Relaxed surfaces of Na2ZrCl6 (P42/mnm)

Miller indices refer to the conventional cell with roughly a = 6.3 Å, c = 11.9 Å. A slab's termination, or an adsorbate's site, needn't be the most stable one. Unless it was free, the lattice is the bulk crystal's, which may come from another functional.

A (001) slab (12 Cl, 4 Na and 2 Zr atoms), relaxed in r2SCAN+rVV10:
18
Lattice="6.2799 0 0 0 6.2799 0 0 0 24.8497" pbc="T T F"
Cl 1.926 1.926 7.625
Cl 4.354 4.354 7.625
Na 0 0 7.684
Zr 3.14 3.14 9.387
Cl 4.891 1.389 9.486
Cl 1.389 4.891 9.486
Cl 1.935 1.935 11.203
Cl 4.345 4.345 11.203
Na 0 0 11.49
Na 3.14 3.14 13.36
Cl 5.075 1.205 13.647
Cl 1.205 5.075 13.647
Cl 1.751 1.751 15.363
Cl 4.529 4.529 15.363
Zr 0 0 15.462
Cl 5.066 1.214 17.225
Na 3.14 3.14 17.165
Cl 1.214 5.066 17.225

A (101) slab (24 Cl, 8 Na and 4 Zr atoms), relaxed in r2SCAN+rVV10 with the first 12 atoms held:
36
Lattice="6.2799 0 0 0 13.4161 0 0 0 24.3602" pbc="T T F"
Cl 1.388 2.948 10.954
Cl 1.752 9.656 10.954
Na 0 0.566 11.262
Cl 4.347 4.787 11.311
Na 3.14 7.274 11.262
Cl 5.073 11.495 11.311
Cl 1.207 6.518 13.049
Cl 1.933 13.226 13.049
Na 0 4.032 13.098
Na 3.14 10.74 13.098
Cl 4.892 1.649 13.407
Cl 4.528 8.357 13.407
Cl 1.935 2.665 7.545
Cl 1.205 9.373 7.545
Na 3.259 0.221 7.792
Cl 4.798 4.61 7.775
Na 6.161 6.929 7.792
Cl 4.622 11.319 7.775
Cl 1.918 5.928 9.177
Cl 1.222 12.636 9.177
Zr 3.131 3.766 9.38
Zr 0.009 10.474 9.38
Cl 4.44 1.679 9.668
Cl 4.98 8.387 9.668
Cl 1.84 2.919 14.693
Cl 1.3 9.627 14.693
Zr 3.149 0.831 14.98
Zr 6.27 7.539 14.98
Cl 5.058 5.378 15.184
Cl 4.362 12.086 15.184
Na 3.021 4.376 16.568
Cl 1.658 6.695 16.585
Na 0.119 11.085 16.568
Cl 1.482 13.403 16.585
Cl 4.345 1.932 16.815
Cl 5.075 8.64 16.815

A (211) slab (48 Cl, 16 Na and 8 Zr atoms), relaxed in r2SCAN+rVV10 with the first 34 atoms held:
72
Lattice="13.4161 0 0 5.8791 12.7523 0 0 0 27.773" pbc="T T F"
Na 13.679 1.425 11.606
Cl 11.268 5.393 11.582
Na 9.911 7.801 11.606
Cl 7.727 3.575 11.776
Cl 8.828 10.351 11.758
Cl 15.536 10.53 12.075
Cl 14.435 3.932 12.408
Zr 13.416 6.185 12.52
Zr 9.648 12.561 12.52
Cl 12.397 8.438 12.632
Cl 11.297 1.84 12.966
Cl 4.589 2.019 13.282
Cl 5.689 8.795 13.264
Na 3.505 4.569 13.434
Na 13.153 10.945 13.434
Cl 15.565 6.978 13.458
Cl 1.62 0.205 13.683
Cl 8.857 7.335 14.09
Cl 8.328 0.563 14.315
Na 6.971 2.971 14.339
Na 16.619 9.347 14.339
Cl 5.888 5.521 14.49
Cl 10.666 11.497 14.509
Cl 12.596 5.7 14.807
Cl 17.374 11.855 15.141
Zr 10.477 1.355 15.253
Zr 6.708 7.731 15.253
Cl 9.458 3.608 15.365
Cl 14.236 9.762 15.698
Cl 2.75 3.965 15.997
Cl 7.528 9.942 16.015
Cl 12.625 2.148 16.191
Na 10.213 6.115 16.167
Na 6.445 12.491 16.167
Cl 17.197 11.491 7.56
Cl 5.649 5.771 7.842
Cl 8.908 4.314 8.614
Cl 5.91 2.498 8.931
Cl 14.161 10.359 8.889
Na 7.139 0.119 9.08
Na 3.247 6.26 9.151
Zr 6.761 4.656 9.707
Cl 17.379 8.764 9.705
Zr 16.352 11.035 9.732
Cl 9.614 0.631 9.953
Cl 14.188 6.607 10.229
Cl 2.793 0.85 10.533
Cl 7.598 6.932 10.478
Na 6.412 9.42 10.731
Na 10.109 3.104 10.802
Cl 18.523 11.823 10.776
Cl 4.667 5.04 11.041
Cl 11.797 12.122 11.348
Cl 4.558 8.17 16.425
Cl 5.809 2.5 16.732
Na 13.784 4.436 16.971
Cl 11.249 8.469 16.997
Na 9.944 10.873 17.042
Cl 7.684 6.69 17.24
Cl 2.879 0.608 17.295
Cl 9.704 0.933 17.544
Cl 14.279 6.909 17.82
Zr 13.419 9.257 18.041
Zr 3.715 2.884 18.066
Cl 12.393 11.529 18.068
Na 7.23 1.28 18.622
Na 16.754 7.422 18.693
Cl 4.566 5.042 18.842
Cl 15.611 9.934 18.884
Cl 1.568 3.226 19.159
Cl 4.827 1.769 19.93
Cl 12.575 8.802 20.213

A (110) slab (36 Cl, 12 Na and 6 Zr atoms), relaxed in r2SCAN+rVV10:
54
Lattice="8.8811 0 0 0 11.8556 0 0 0 28.8365" pbc="T T F"
Cl 0 0 7.54
Cl 4.441 4.111 8.247
Cl 4.441 7.745 8.247
Cl 1.924 5.928 9.843
Cl 6.957 5.928 9.843
Zr 0 0 9.905
Zr 4.441 5.928 9.851
Cl 1.731 1.799 9.983
Cl 7.15 1.799 9.983
Na 0 3.944 10.006
Na 0 7.911 10.006
Cl 1.731 10.056 9.983
Cl 7.15 10.056 9.983
Na 4.441 2.085 10.139
Na 4.441 9.771 10.139
Cl 4.441 4.231 11.696
Cl 4.441 7.625 11.696
Cl 4.441 0 11.929
Cl 0 0 12.433
Cl 0 4.13 12.715
Cl 0 7.726 12.715
Zr 4.441 0 14.418
Cl 2.741 1.791 14.418
Cl 6.14 1.791 14.418
Na 0 1.922 14.418
Na 4.441 3.982 14.418
Zr 0 5.928 14.418
Cl 2.47 5.928 14.418
Cl 6.411 5.928 14.418
Na 4.441 7.874 14.418
Na 0 9.933 14.418
Cl 2.741 10.064 14.418
Cl 6.14 10.064 14.418
Cl 0 4.13 16.121
Cl 0 7.726 16.121
Cl 0 0 16.404
Cl 4.441 0 16.908
Cl 4.441 4.231 17.141
Cl 4.441 7.625 17.141
Na 4.441 2.085 18.698
Na 4.441 9.771 18.698
Na 0 3.944 18.831
Na 0 7.911 18.831
Zr 0 0 18.931
Cl 1.731 1.799 18.853
Cl 7.15 1.799 18.853
Cl 1.731 10.056 18.853
Cl 7.15 10.056 18.853
Cl 1.924 5.928 18.994
Zr 4.441 5.928 18.986
Cl 6.957 5.928 18.994
Cl 4.441 4.111 20.59
Cl 4.441 7.745 20.59
Cl 0 0 21.297

A (103) slab (48 Cl, 16 Na and 8 Zr atoms), relaxed in r2SCAN+rVV10 with the first 36 atoms held:
72
Lattice="6.2799 0 0 0 22.2596 0 0 0 29.3533" pbc="T T F"
Cl 4.347 0.433 11.819
Cl 5.073 11.562 11.819
Cl 5.073 4.338 12.13
Cl 4.528 7.797 12.071
Cl 4.347 15.468 12.13
Cl 4.892 18.927 12.071
Na 3.14 2.612 13.017
Zr 0 6.314 13.004
Na 3.14 10.016 12.992
Na 0 13.742 13.017
Zr 3.14 17.444 13.004
Na 0 21.146 12.992
Cl 1.752 4.832 13.937
Cl 1.207 8.29 13.878
Cl 1.388 15.961 13.937
Cl 1.933 19.42 13.878
Cl 1.207 1.066 14.189
Cl 1.933 12.196 14.189
Cl 5.073 6.247 15.164
Cl 4.347 17.377 15.164
Cl 4.528 2.482 15.416
Cl 4.892 13.612 15.416
Cl 4.347 10.153 15.475
Cl 5.073 21.283 15.475
Zr 0 0.999 16.349
Na 3.14 4.701 16.336
Zr 3.14 12.129 16.349
Na 0 15.831 16.336
Na 0 8.427 16.362
Na 3.14 19.557 16.362
Cl 1.207 2.975 17.223
Cl 1.933 14.105 17.223
Cl 1.388 10.646 17.282
Cl 1.752 21.776 17.282
Cl 1.933 6.881 17.534
Cl 1.207 18.011 17.534
Cl 2.008 0.622 7.421
Cl 1.132 11.752 7.421
Cl 5.156 1.693 8.57
Cl 4.264 12.823 8.57
Cl 5.291 9.411 8.962
Cl 4.128 20.54 8.962
Zr 3.241 0.512 9.406
Zr 6.179 11.642 9.406
Na 2.984 8.223 9.801
Na 0.156 19.353 9.801
Cl 2.392 2.726 10.322
Cl 0.748 13.856 10.322
Cl 1.881 10.569 10.643
Cl 1.259 21.699 10.643
Cl 1.221 6.446 10.888
Cl 1.919 17.576 10.888
Na 6.232 2.123 10.979
Na 3.188 13.253 10.979
Na 0.048 5.19 18.374
Na 3.092 16.32 18.374
Cl 5.059 0.868 18.465
Cl 4.361 11.998 18.465
Cl 5.021 7.874 18.711
Cl 4.399 19.004 18.711
Cl 3.888 4.588 19.031
Cl 5.532 15.717 19.031
Na 6.124 10.22 19.552
Na 3.296 21.35 19.552
Zr 3.039 6.802 19.947
Zr 0.101 17.931 19.947
Cl 2.151 9.033 20.391
Cl 0.988 20.163 20.391
Cl 1.124 5.621 20.783
Cl 2.016 16.75 20.783
Cl 4.272 6.692 21.933
Cl 5.148 17.821 21.933

A (102) slab (36 Cl, 12 Na and 6 Zr atoms), relaxed in r2SCAN+rVV10 with the first 28 atoms held:
54
Lattice="6.2799 0 0 0 17.2715 0 0 0 30.04" pbc="T T F"
Zr 0 8.138 11.787
Cl 1.933 14.138 11.811
Cl 1.207 10.246 12.262
Na 3.14 4.509 12.516
Cl 4.892 15.764 12.74
Cl 1.752 6.864 12.99
Na 0 0.848 13.213
Cl 4.347 12.383 13.468
Cl 5.073 8.49 13.919
Zr 3.14 14.49 13.942
Cl 1.207 3.219 13.966
Cl 1.933 16.598 14.417
Na 0 10.861 14.672
Cl 4.528 4.845 14.895
Cl 1.388 13.216 15.145
Na 3.14 7.201 15.368
Cl 5.073 1.463 15.623
Zr 0 3.571 16.098
Cl 1.933 9.571 16.121
Cl 4.347 14.843 16.074
Cl 1.207 5.679 16.572
Na 3.14 17.213 16.827
Cl 4.892 11.198 17.05
Cl 1.752 2.297 17.3
Na 0 13.553 17.524
Cl 4.347 7.816 17.778
Cl 5.073 3.924 18.229
Zr 3.14 9.924 18.253
Cl 1.636 1.215 7.884
Cl 4.677 3.105 7.985
Cl 4.516 16.964 9.096
Na 6.105 5.024 9.254
Zr 3.282 1.791 9.496
Cl 1.157 7.645 9.7
Cl 2.056 3.91 10.118
Na 0.328 16.007 10.395
Cl 4.628 9.486 10.527
Na 3.192 11.601 11.211
Cl 1.916 0.617 11.275
Cl 4.803 2.411 11.446
Cl 4.932 6.109 11.393
Cl 1.792 11.952 18.647
Cl 1.663 15.65 18.594
Cl 5.056 0.173 18.765
Na 0.052 6.46 18.829
Cl 1.488 8.575 19.513
Na 3.468 2.055 19.645
Cl 5.196 14.151 19.922
Cl 4.297 10.417 20.34
Zr 0.142 16.271 20.544
Na 2.965 13.037 20.786
Cl 1.376 1.098 20.945
Cl 1.537 14.957 22.055
Cl 4.776 16.846 22.156

A (311) slab (72 Cl, 24 Na and 12 Zr atoms), relaxed in r2SCAN+rVV10 with the first 58 atoms held:
108
Lattice="13.4161 0 0 -4.5975 17.7934 0 0 0 29.7596" pbc="T T F"
Cl 4.559 3.538 11.875
Cl 5.059 13.987 11.871
Na -4.334 17.663 11.968
Cl 1.921 11.834 12.101
Na 6.445 7.888 12.3
Cl 7.727 1.968 12.467
Cl 11.268 3.794 12.554
Zr -0.829 15.926 12.624
Cl 5.088 10.264 12.693
Cl 8.629 12.09 12.78
Na 9.911 6.17 12.948
Cl 1.019 2.224 13.146
Na 2.676 14.188 13.279
Cl 11.297 0.071 13.376
Cl -1.62 10.52 13.373
Cl 8.828 8.666 13.489
Zr 0 4.433 13.603
Cl 4.589 0.199 13.716
Cl 2.119 8.795 13.83
Cl -2.978 16.139 13.833
Na 6.142 12.471 13.927
Cl -1.019 6.642 14.06
Na 3.505 2.695 14.258
Cl 0.19 14.569 14.425
Cl 3.73 16.395 14.513
Zr 9.648 10.733 14.582
Cl 2.149 5.072 14.652
Cl 5.689 6.898 14.739
Na 6.971 0.978 14.906
Cl 6.898 14.825 15.105
Na -0.263 8.996 15.237
Cl 8.857 5.328 15.331
Cl 3.76 12.672 15.334
Cl 5.888 3.474 15.448
Zr 5.879 17.034 15.561
Cl -2.948 12.8 15.675
Cl -0.82 3.603 15.789
Cl 7.499 10.946 15.792
Na 3.203 7.278 15.885
Cl 9.458 1.449 16.018
Na 9.384 15.297 16.217
Cl 10.666 9.377 16.384
Zr 6.708 5.541 16.541
Cl 0.791 11.203 16.471
Cl 8.028 17.673 16.61
Cl 2.75 1.705 16.698
Na -0.566 13.579 16.865
Cl 3.958 9.633 17.063
Na 10.213 3.804 17.196
Cl 5.917 0.136 17.29
Cl 0.82 7.479 17.293
Cl -1.649 16.075 17.406
Zr 2.94 11.842 17.52
Cl 7.528 7.608 17.634
Cl 5.059 16.204 17.747
Na 0.263 2.086 17.844
Cl 4.559 5.754 17.75
Cl 1.921 14.05 17.977
Cl 6.355 15.664 7.432
Cl 3.502 14.201 8.765
Cl 5.664 4.737 8.888
Na 2.407 16.705 9.156
Cl 6.953 12.73 9.274
Cl 8.851 3.16 9.43
Cl 5.856 1.315 9.514
Cl 3.731 10.381 9.474
Zr 5.716 14.819 9.557
Na 3.211 5.074 10.181
Cl 4.785 17.082 10.239
Zr 6.716 3.337 10.585
Cl 0.755 8.94 10.629
Na 9.184 13.558 10.604
Cl 7.878 15.806 10.562
Cl -1.824 17.213 10.806
Na -0.429 11.346 11.113
Cl 3.982 7.369 11.239
Na 10.088 1.613 11.365
Cl 0.766 5.189 11.402
Cl 1.297 15.669 11.398
Cl -1.653 13.798 11.462
Zr 2.935 9.617 11.567
Cl 7.576 5.45 11.719
Na 6.456 10.127 18.177
Cl 7.699 4.202 18.34
Cl 11.291 5.953 18.421
Cl 8.642 13.846 18.379
Zr 3.726 0.349 18.577
Cl 5.098 12.518 18.565
Na 9.958 8.327 18.812
Cl 0.993 4.369 18.913
Cl -1.751 12.35 18.991
Na 2.539 16.422 18.986
Zr 0.057 6.609 19.546
Cl 8.677 10.563 19.649
Na 6.464 14.596 19.556
Cl 1.585 0.541 19.719
Cl 4.605 2.368 19.656
Cl 2.191 11.074 19.727
Na 3.419 4.748 19.961
Cl -1.012 8.804 19.976
Cl 0.196 16.761 20.3
Cl 2.242 7.2 20.462
Zr 9.678 12.821 20.464
Na -0.263 11.212 20.872
Cl -2.87 14.906 21.146
Cl -0.729 5.736 21.612
Cl 7.529 13.199 21.603
Cl -2.62 11.583 22.244

A (213) slab (60 Cl, 20 Na and 10 Zr atoms), relaxed in r2SCAN+rVV10 with the first 46 atoms held:
90
Lattice="14.0423 0 0 -2.8085 14.5445 0 0 0 28.873" pbc="T T F"
Cl 4.752 11.381 11.866
Cl 1.944 1.385 12.078
Na 1.404 4.096 12.139
Zr 5.617 6.508 12.147
Na 0 11.368 12.139
Zr 4.213 13.78 12.147
Na 11.234 1.647 12.156
Na 9.83 8.919 12.156
Cl 9.29 11.63 12.216
Cl 6.481 1.634 12.429
Cl 0.784 6.773 12.52
Cl 3.998 4.734 12.745
Cl 6.563 14.234 12.786
Cl -1.619 9.283 12.958
Cl 7.236 5.359 13.625
Cl 13.096 0.408 13.798
Cl 1.619 9.908 13.838
Cl 4.833 7.869 14.063
Cl -0.864 13.008 14.155
Zr 1.404 0.862 14.436
Cl 10.369 3.012 14.368
Na 5.617 3.274 14.445
Na 9.83 5.723 14.428
Zr 0 8.134 14.436
Na 4.213 10.546 14.445
Na 8.425 12.995 14.428
Cl 3.673 13.257 14.505
Cl 0.864 3.261 14.718
Cl 9.209 8.4 14.81
Cl 12.423 6.361 15.035
Cl 3.755 1.316 15.075
Cl 6.806 10.91 15.248
Cl 1.619 6.986 15.915
Cl 7.479 2.035 16.087
Cl 10.045 11.535 16.128
Cl 10.369 0.09 16.444
Cl -0.784 9.496 16.352
Na 5.617 0.077 16.717
Zr 9.83 2.489 16.726
Cl 4.752 4.639 16.657
Na 0 4.901 16.734
Na 4.213 7.349 16.717
Zr 8.425 9.761 16.726
Na -1.404 12.173 16.734
Cl 0.864 0.339 16.794
Cl 9.29 4.888 17.007
Cl 10.627 12.12 7.376
Cl 12.42 3.847 7.961
Cl 9.883 6.277 8.355
Na 11.347 8.724 8.404
Cl 7.789 12.869 9.267
Cl -0.93 6.937 9.384
Cl 9.181 9.723 9.443
Zr 10.065 12.159 9.688
Zr 11.407 5.004 9.753
Cl 4.71 14.352 9.816
Na 7.187 2.576 10.038
Cl -1.739 10.961 10.062
Cl 9.799 3.169 10.233
Cl 6.401 5.188 10.232
Na 1.434 7.806 10.203
Cl 10.785 14.311 10.306
Cl 4.008 7.661 10.634
Na 7.017 10.778 10.737
Cl 12.901 3.847 11.405
Cl 1.907 13.237 11.515
Cl 7.233 8.286 11.725
Cl 10.541 6.307 11.758
Cl 6.809 7.983 17.148
Cl 3.501 9.961 17.115
Cl 12.135 3.032 17.358
Cl 1.142 12.422 17.468
Na 7.025 5.491 18.136
Cl 10.035 8.608 18.239
Cl 3.257 1.958 18.567
Cl 7.641 11.081 18.641
Cl 4.243 13.1 18.64
Na -1.434 8.463 18.67
Cl 1.739 5.307 18.811
Na 6.855 13.693 18.835
Cl 9.332 1.917 19.057
Zr 2.636 11.265 19.12
Zr 3.978 4.11 19.185
Cl 4.861 6.546 19.43
Cl 0.93 9.332 19.489
Cl 6.254 3.4 19.606
Na 2.695 7.545 20.469
Cl 4.159 9.992 20.518
Cl 1.623 12.422 20.912
Cl 3.415 4.149 21.497
